Relaxed structures: Fm-3m Au(110) on F-43m CuI(110)

2 cells of Au(110) on 1 of CuI(110), with [001] along [1-10]; the film is strained by +2.9% and +2.9% in the plane and −3.1% along its normal. The learned potential PET-MAD placed the film on the substrate, for up to three pairs of terminations. DFT then relaxed up to 6 Å on each side of the interface, with the rest of the substrate held and the rest of the film rigid, and the same atoms of each slab alone.

The slab of F-43m CuI(110) alone (9 Cu and 9 I atoms), relaxed in r2SCAN+rVV10:
18
Lattice="4.2321 0 0 0 5.9851 0 0 0 30.24" pbc="T T F"
I 2.1 1.431 6.528
Cu 4.214 0.667 7.72
Cu 2.138 2.717 8.711
I 0.013 4.346 8.843
Cu 0.006 5.941 10.844
I 2.12 1.448 10.966
Cu 2.116 2.993 13.04
I 0 4.489 13.04
Cu 0 0 15.156
I 2.116 1.496 15.156
Cu 2.116 2.993 17.272
I 0 4.489 17.272
I 2.119 1.414 19.317
Cu 0.019 5.927 19.533
I 4.112 4.269 21.461
Cu 1.889 2.638 21.592
Cu 0.236 0.632 22.447
I 2.324 1.326 23.712
